Relaxed crystal structures

Tm3N2 (P-3m1), relaxed in r2SCAN+rVV10:
{"group": "P-3m1", "cell": {"a": 3.394, "c": 8.438}, "sites": [["Tm", "1a", 0, 0, 0], ["Tm", "2d", "1/3", "2/3", 0.3136], ["N", "2d", "1/3", "2/3", 0.8317]]}

Y2C (R-3m), no spin, relaxed in r2SCAN+rVV10:
{"group": "R-3m", "cell": {"a": 3.608, "c": 18.309}, "sites": [["Y", "6c", 0, 0, 0.2597], ["C", "3a", 0, 0, 0]]}
